Relaxed structures: P-3m1 BaMg2Bi2(0001) on Fd-3m Si(111)

4 cells of BaMg2Bi2(0001) on 7 of Si(111), with [2-1-10] along [2-31]; the film is strained by +4.5% and +4.5% in the plane and −3.0% along its normal. The learned potential PET-MAD placed the film on the substrate, for up to three pairs of terminations. DFT then relaxed up to 6 Å on each side of the interface, with the rest of the substrate held and the rest of the film rigid, and the same atoms of each slab alone.

The interface (12 Ba, 24 Bi, 7 H, 24 Mg and 112 Si atoms), relaxed in r2SCAN+rVV10:
179
Lattice="-1.9202 9.9774 0 -7.6806 -6.6516 0 0 0 61.44" pbc="T T F"
H -5.749 -3.32 6.725
H -7.669 0.006 6.725
H -3.829 0.006 6.725
H -9.589 3.332 6.725
H -5.749 3.332 6.725
H -1.909 3.332 6.725
H -3.829 6.657 6.725
Si -5.752 -3.322 8.219
Si -7.672 0.004 8.219
Si -3.832 0.004 8.219
Si -9.592 3.33 8.219
Si -5.752 3.33 8.219
Si -1.911 3.33 8.219
Si -3.832 6.655 8.219
Si -7.673 -2.215 8.975
Si -3.833 -2.215 8.975
Si -5.753 1.111 8.975
Si -1.913 1.111 8.975
Si -7.673 4.437 8.975
Si -3.833 4.437 8.975
Si -1.912 7.763 8.975
Si -7.671 -2.214 11.324
Si -3.831 -2.214 11.324
Si -5.751 1.112 11.324
Si -1.911 1.112 11.324
Si -7.671 4.438 11.324
Si -3.831 4.438 11.324
Si -1.911 7.764 11.324
Si -7.671 -4.431 12.104
Si -5.751 -1.106 12.104
Si -1.911 -1.106 12.104
Si -7.671 2.22 12.104
Si -3.831 2.22 12.104
Si -5.751 5.546 12.104
Si -1.91 5.546 12.104
Si -7.681 -4.434 14.451
Si -5.76 -1.109 14.451
Si -1.92 -1.109 14.451
Si -7.681 2.217 14.451
Si -3.84 2.217 14.451
Si -5.76 5.543 14.451
Si -1.92 5.543 14.451
Si -5.76 -3.326 15.235
Si -7.681 0 15.235
Si -3.84 0 15.235
Si 0 0 15.235
Si -5.76 3.326 15.235
Si -1.92 3.326 15.235
Si -3.84 6.652 15.235
Si -5.76 -3.326 17.586
Si -7.681 0 17.586
Si -3.84 0 17.586
Si 0 0 17.586
Si -5.76 3.326 17.586
Si -1.92 3.326 17.586
Si -3.84 6.652 17.586
Si -7.681 -2.217 18.37
Si -3.84 -2.217 18.37
Si -5.76 1.109 18.37
Si -1.92 1.109 18.37
Si -7.681 4.434 18.37
Si -3.84 4.434 18.37
Si -1.92 7.76 18.37
Si -7.681 -2.217 20.722
Si -3.84 -2.217 20.722
Si -5.76 1.109 20.722
Si -1.92 1.109 20.722
Si -7.681 4.434 20.722
Si -3.84 4.434 20.722
Si -1.92 7.76 20.722
Si -7.681 -4.434 21.506
Si -5.76 -1.109 21.506
Si -1.92 -1.109 21.506
Si -7.681 2.217 21.506
Si -3.84 2.217 21.506
Si -5.76 5.543 21.506
Si -1.92 5.543 21.506
Si -7.681 -4.434 23.857
Si -5.76 -1.109 23.857
Si -1.92 -1.109 23.857
Si -7.681 2.217 23.857
Si -3.84 2.217 23.857
Si -5.76 5.543 23.857
Si -1.92 5.543 23.857
Si -5.76 -3.326 24.641
Si -7.681 0 24.641
Si -3.84 0 24.641
Si 0 0 24.641
Si -5.76 3.326 24.641
Si -1.92 3.326 24.641
Si -3.84 6.652 24.641
Si -7.679 -6.648 26.98
Si -5.756 -3.297 27.007
Si -7.69 0.001 26.981
Si -3.822 -0.021 27.006
Si -5.761 3.32 26.981
Si -1.923 3.325 27.034
Si -3.873 6.643 27.006
Si -5.75 1.092 27.718
Si -7.677 4.454 27.718
Si -1.944 7.754 27.718
Si -7.678 -2.196 27.803
Si -1.906 1.09 27.803
Si -3.865 4.428 27.803
Si -3.842 -2.217 27.888
Si -5.751 1.153 30.039
Si -7.732 4.42 30.039
Si -1.892 7.72 30.039
Si -7.714 -2.22 30.178
Si -1.909 1.132 30.18
Si -3.829 4.407 30.18
Si -3.845 -2.219 30.332
Si -7.686 2.213 30.763
Si -7.655 -4.447 30.955
Si -1.814 -1.14 30.966
Si -5.796 -1.003 30.967
Si -3.866 2.194 30.954
Si -5.843 5.459 30.966
Si -1.928 5.568 30.958
Mg -6.946 -3.087 33.109
Mg -3.058 0.889 33.11
Mg -3.469 5.508 33.109
Mg -7.692 2.218 33.268
Bi -5.864 -0.272 33.682
Bi -6.45 5.047 33.679
Bi -3.075 8.524 33.68
Bi -1.931 3.318 34.341
Ba -7.703 -5.574 36.006
Ba -3.848 -2.219 35.959
Ba -8.622 -0.557 36.005
Ba -4.828 2.792 36.006
Bi -6.73 -2.775 38.092
Bi -2.89 0.551 38.092
Bi -7.69 2.214 38.092
Bi -3.85 5.54 38.092
Mg -5.769 -0.004 38.961
Mg -1.929 3.322 38.961
Mg -6.729 4.985 38.961
Mg -2.889 8.31 38.961
Mg -6.727 -2.775 41.008
Mg -2.887 0.551 41.008
Mg -7.687 2.213 41.008
Mg -3.847 5.539 41.008
Bi -5.77 -0.003 41.878
Bi -1.929 3.323 41.878
Bi -6.73 4.986 41.878
Bi -2.889 8.312 41.878
Ba -7.689 -5.547 43.987
Ba -3.849 -2.222 43.987
Ba -8.649 -0.559 43.987
Ba -4.809 2.767 43.987
Bi -6.73 -2.775 46.092
Bi -2.89 0.551 46.092
Bi -7.69 2.214 46.092
Bi -3.85 5.54 46.092
Mg -5.769 -0.004 46.961
Mg -1.929 3.322 46.961
Mg -6.729 4.985 46.961
Mg -2.889 8.31 46.961
Mg -6.727 -2.775 49.009
Mg -2.887 0.551 49.009
Mg -7.687 2.213 49.009
Mg -3.847 5.539 49.009
Bi -5.77 -0.003 49.878
Bi -1.929 3.323 49.878
Bi -6.73 4.986 49.878
Bi -2.889 8.312 49.878
Ba -7.685 -5.545 52.01
Ba -3.845 -2.219 52.01
Ba -8.645 -0.556 52.01
Ba -4.805 2.77 52.01
Bi -6.729 -2.776 54.212
Bi -2.888 0.55 54.212
Bi -7.689 2.213 54.212
Bi -3.849 5.539 54.212
Mg -5.772 -0.002 54.65
Mg -1.932 3.324 54.65
Mg -6.732 4.987 54.65
Mg -2.892 8.313 54.65

The strained slab of P-3m1 BaMg2Bi2(0001) alone (12 Ba, 24 Bi and 24 Mg atoms), relaxed in r2SCAN+rVV10:
60
Lattice="-1.9202 9.9774 0 -7.6806 -6.6516 0 0 0 34.56" pbc="T T F"
Mg -6.736 -2.783 6.574
Mg -2.895 0.543 6.574
Mg -7.696 2.206 6.574
Mg -3.855 5.532 6.574
Bi -5.776 -0.012 7.054
Bi -1.935 3.314 7.054
Bi -6.736 4.976 7.054
Bi -2.895 8.302 7.054
Ba -7.693 -5.552 9.292
Ba -3.853 -2.226 9.292
Ba -8.653 -0.563 9.292
Ba -4.813 2.763 9.292
Bi -6.732 -2.78 11.387
Bi -2.892 0.546 11.387
Bi -7.692 2.209 11.387
Bi -3.852 5.534 11.387
Mg -5.771 -0.009 12.256
Mg -1.93 3.316 12.256
Mg -6.731 4.979 12.256
Mg -2.89 8.305 12.256
Mg -6.729 -2.78 14.304
Mg -2.888 0.545 14.304
Mg -7.689 2.208 14.304
Mg -3.848 5.534 14.304
Bi -5.771 -0.008 15.173
Bi -1.931 3.318 15.173
Bi -6.731 4.981 15.173
Bi -2.891 8.306 15.173
Ba -7.691 -5.553 17.282
Ba -3.851 -2.227 17.282
Ba -8.651 -0.564 17.282
Ba -4.811 2.762 17.282
Bi -6.732 -2.78 19.387
Bi -2.892 0.546 19.387
Bi -7.692 2.209 19.387
Bi -3.852 5.534 19.387
Mg -5.771 -0.009 20.256
Mg -1.93 3.316 20.256
Mg -6.731 4.979 20.256
Mg -2.89 8.305 20.256
Mg -6.729 -2.78 22.304
Mg -2.888 0.545 22.304
Mg -7.689 2.208 22.304
Mg -3.848 5.534 22.304
Bi -5.771 -0.008 23.173
Bi -1.931 3.318 23.173
Bi -6.731 4.981 23.173
Bi -2.891 8.306 23.173
Ba -7.687 -5.55 25.305
Ba -3.847 -2.224 25.305
Ba -8.647 -0.561 25.305
Ba -4.807 2.765 25.305
Bi -6.73 -2.781 27.507
Bi -2.89 0.545 27.507
Bi -7.691 2.208 27.507
Bi -3.85 5.533 27.507
Mg -5.774 -0.007 27.946
Mg -1.933 3.319 27.946
Mg -6.734 4.982 27.946
Mg -2.893 8.307 27.946
